Relaxed surfaces of FeCo4Al (C2/m)

Miller indices refer to the conventional cell with roughly a = 9.0 Å, b = 2.9 Å, c = 5.6 Å, beta = 108.2°. A slab's termination, or an adsorbate's site, needn't be the most stable one. Unless it was free, the lattice is the bulk crystal's, which may come from another functional.

A (20-1) slab (3 Al, 12 Co and 3 Fe atoms, net moment 26.8 μB), relaxed in RPBE with the first 9 atoms held:
18
Lattice="2.9044 0 0 1.4522 6.0565 0 0 0 24.2649" pbc="T T F"
Al 1.452 4.221 5.745
Co 1.452 0.231 5.939
Co 2.904 2.179 5.927
Fe 2.904 0.028 7.846
Co 1.452 2.068 7.842
Co 2.904 4.08 7.879
Al 2.904 1.973 9.872
Co 1.452 4.017 9.891
Co 2.904 5.986 9.853
Co 1.452 1.942 11.928
Fe 2.905 3.945 11.885
Co 1.452 5.955 11.858
Co 1.452 3.892 13.889
Al 2.904 5.943 13.882
Co 2.904 1.93 13.975
Co 2.905 3.849 15.819
Co 1.452 5.838 15.856
Fe 1.452 1.807 15.958

A (20-1) slab with O added as an adsorbate (9 Al, 36 Co, 9 Fe and 1 O atoms, net moment 80.8 μB), relaxed in RPBE with the first 27 atoms held:
55
Lattice="4.3566 6.0565 0 -4.3566 6.0565 0 0 0 24.2649" pbc="T T F"
Al -1.452 4.221 5.745
Al 1.452 4.221 5.745
Al 0 10.278 5.745
Co 0 2.179 5.927
Co -2.904 6.288 5.939
Co 0 6.288 5.939
Co 2.904 6.288 5.939
Co -1.452 8.236 5.927
Co 1.452 8.236 5.927
Fe 0 0.028 7.846
Co -1.452 2.068 7.842
Co 1.452 2.068 7.842
Fe -1.452 6.085 7.846
Fe 1.452 6.085 7.846
Co 0 8.125 7.842
Co -2.904 4.08 7.879
Co 0 4.08 7.879
Co 2.904 4.08 7.879
Al 0 1.973 9.872
Co -1.452 4.017 9.891
Co 1.452 4.017 9.891
Co -2.904 5.986 9.853
Co 0 5.986 9.853
Co 2.904 5.986 9.853
Al -1.452 8.03 9.872
Al 1.452 8.03 9.872
Co 0 10.073 9.891
Fe 0.008 3.933 11.892
Co -1.452 5.939 11.854
Co 1.458 5.947 11.853
Co -2.903 7.986 11.928
Co -0.001 7.986 11.928
Co 2.904 7.992 11.943
Fe -1.452 9.989 11.885
Fe 1.444 9.989 11.892
Co -0.006 12.003 11.853
Co -1.452 3.874 13.883
Co 1.483 3.867 13.907
Al -2.913 5.926 13.868
Al 0.009 5.926 13.868
Al 2.904 5.933 13.885
Co -0.03 9.924 13.907
Co 0.021 1.913 13.983
Co -1.452 7.956 13.955
Co 1.431 7.97 13.983
Co -0.014 3.821 15.796
Co -1.452 5.755 15.814
Co 1.431 5.847 15.838
Co 1.466 9.878 15.796
Co 0.021 11.904 15.838
Fe 2.904 7.84 15.944
Co -1.452 9.982 15.921
Fe -2.903 7.846 16.04
Fe -0.001 7.846 16.04
O -1.452 8.463 17.104

A (20-1) slab with O added as an adsorbate (9 Al, 36 Co, 9 Fe and 1 O atoms, net moment 80.4 μB), relaxed in RPBE with the first 27 atoms held:
55
Lattice="4.3566 6.0565 0 -4.3566 6.0565 0 0 0 24.2649" pbc="T T F"
Al -1.452 4.221 5.745
Al 1.452 4.221 5.745
Al 0 10.278 5.745
Co 0 2.179 5.927
Co -2.904 6.288 5.939
Co 0 6.288 5.939
Co 2.904 6.288 5.939
Co -1.452 8.236 5.927
Co 1.452 8.236 5.927
Fe 0 0.028 7.846
Co -1.452 2.068 7.842
Co 1.452 2.068 7.842
Fe -1.452 6.085 7.846
Fe 1.452 6.085 7.846
Co 0 8.125 7.842
Co -2.904 4.08 7.879
Co 0 4.08 7.879
Co 2.904 4.08 7.879
Al 0 1.973 9.872
Co -1.452 4.017 9.891
Co 1.452 4.017 9.891
Co -2.904 5.986 9.853
Co 0 5.986 9.853
Co 2.904 5.986 9.853
Al -1.452 8.03 9.872
Al 1.452 8.03 9.872
Co 0 10.073 9.891
Fe 0.007 3.948 11.881
Co -1.432 5.962 11.861
Co 1.452 5.963 11.868
Co -2.904 7.999 11.944
Co 0.007 8.009 11.928
Co 2.897 8.009 11.928
Fe -1.459 10.004 11.881
Fe 1.452 10.02 11.867
Co -0.02 12.018 11.861
Co -1.457 3.914 13.862
Co 1.452 3.864 13.893
Al 0.029 5.942 13.916
Al 2.876 5.942 13.916
Al -2.904 5.978 13.854
Co 0.005 9.971 13.862
Co -0.05 1.935 13.982
Co -1.403 7.991 13.982
Co 1.452 8.013 13.963
Co -0.047 3.826 15.803
Co -1.499 5.846 15.826
Co -1.405 9.883 15.803
Co 1.452 9.936 15.766
Co 0.047 11.902 15.826
Co 1.452 5.71 15.928
Fe -2.904 7.884 15.924
Fe 0.004 7.83 16.058
Fe 2.901 7.83 16.058
O 1.452 7.201 17.108

A (20-1) slab (9 Al, 36 Co and 9 Fe atoms, net moment 80.7 μB), relaxed in RPBE with the first 27 atoms held:
54
Lattice="4.3566 6.0565 0 -4.3566 6.0565 0 0 0 24.2649" pbc="T T F"
Al -1.452 4.221 5.745
Al 1.452 4.221 5.745
Al 0 10.278 5.745
Co 0 2.179 5.927
Co -2.904 6.288 5.939
Co 0 6.288 5.939
Co 2.904 6.288 5.939
Co -1.452 8.236 5.927
Co 1.452 8.236 5.927
Fe 0 0.028 7.846
Co -1.452 2.068 7.842
Co 1.452 2.068 7.842
Fe -1.452 6.085 7.846
Fe 1.452 6.085 7.846
Co 0 8.125 7.842
Co -2.904 4.08 7.879
Co 0 4.08 7.879
Co 2.904 4.08 7.879
Al 0 1.973 9.872
Co -1.452 4.017 9.891
Co 1.452 4.017 9.891
Co -2.904 5.986 9.853
Co 0 5.986 9.853
Co 2.904 5.986 9.853
Al -1.452 8.03 9.872
Al 1.452 8.03 9.872
Co 0 10.073 9.891
Fe 0 3.947 11.887
Co -1.452 5.957 11.858
Co 1.452 5.957 11.858
Co -2.904 8.001 11.931
Co 0 8.001 11.931
Co 2.904 8.001 11.931
Fe -1.452 10.003 11.887
Fe 1.452 10.003 11.887
Co 0 12.013 11.858
Co -1.452 3.899 13.89
Co 1.452 3.899 13.89
Al -2.904 5.952 13.882
Al 0 5.952 13.882
Al 2.904 5.952 13.882
Co 0 9.955 13.89
Co 0 1.937 13.981
Co -1.452 7.994 13.981
Co 1.452 7.994 13.981
Co 0 3.859 15.819
Co -1.453 9.916 15.819
Co 1.452 9.916 15.82
Co -1.452 5.847 15.858
Co 1.452 5.848 15.858
Co 0 11.904 15.858
Fe -2.904 7.873 15.958
Fe 0 7.874 15.958
Fe 2.904 7.874 15.958
